Relaxed structures from a DFT study of these cases:
- bulk tetragonal (P4mm) PbTiO3; stress-free
- bulk fcc Ag; stress-free
- a shorted capacitor of tetragonal (P4mm) PbTiO3 (001) between Ag(001) electrodes; 17 cation planes thick, ending in PbO, fcc Ag strained to fit the film, abrupt single-domain model

They can include metastable forms, forms that only their symmetry keeps from distorting, and reference structures, such as a clean host or a free molecule. Many lattices were held, and may come from another functional. Learned potentials proposed many of the starting structures, and made any amorphous part.

A periodic stack of film and electrode (10 Ag, 25 O, 9 Pb and 8 Ti atoms), relaxed in r2SCAN+rVV10 with its third lattice vector free:
52
Lattice="3.8785 0 0 0 3.8785 0 0 0 46.4788" pbc="T T T"
Pb 0 0 0.066
O 1.939 0 1.684
O 0 1.939 1.684
Ti 1.939 1.939 1.852
O 1.939 1.939 3.711
Pb 0 0 4.022
O 1.939 0 5.723
O 0 1.939 5.723
Ti 1.939 1.939 5.944
O 1.939 1.939 7.774
Pb 0 0 8.06
O 1.939 0 9.778
O 0 1.939 9.778
Ti 1.939 1.939 10.007
O 1.939 1.939 11.833
Pb 0 0 12.115
O 1.939 0 13.833
O 0 1.939 13.833
Ti 1.939 1.939 14.062
O 1.939 1.939 15.888
Pb 0 0 16.169
O 1.939 0 17.886
O 0 1.939 17.886
Ti 1.939 1.939 18.115
O 1.939 1.939 19.941
Pb 0 0 20.223
O 1.939 0 21.941
O 0 1.939 21.941
Ti 1.939 1.939 22.17
O 1.939 1.939 23.995
Pb 0 0 24.277
O 1.939 0 25.996
O 0 1.939 25.996
Ti 1.939 1.939 26.225
O 1.939 1.939 28.049
Pb 0 0 28.334
O 1.939 0 30.063
O 0 1.939 30.063
Ti 1.939 1.939 30.296
O 1.939 1.939 32.121
Pb 0 0 32.387
Ag 1.939 1.939 34.958
Ag 0 0 35.224
Ag 1.939 0 37.29
Ag 0 1.939 37.29
Ag 0 0 39.458
Ag 1.939 1.939 39.464
Ag 1.939 0 41.657
Ag 0 1.939 41.657
Ag 0 0 43.673
Ag 1.939 1.939 44.038
O 1.939 1.939 46.226
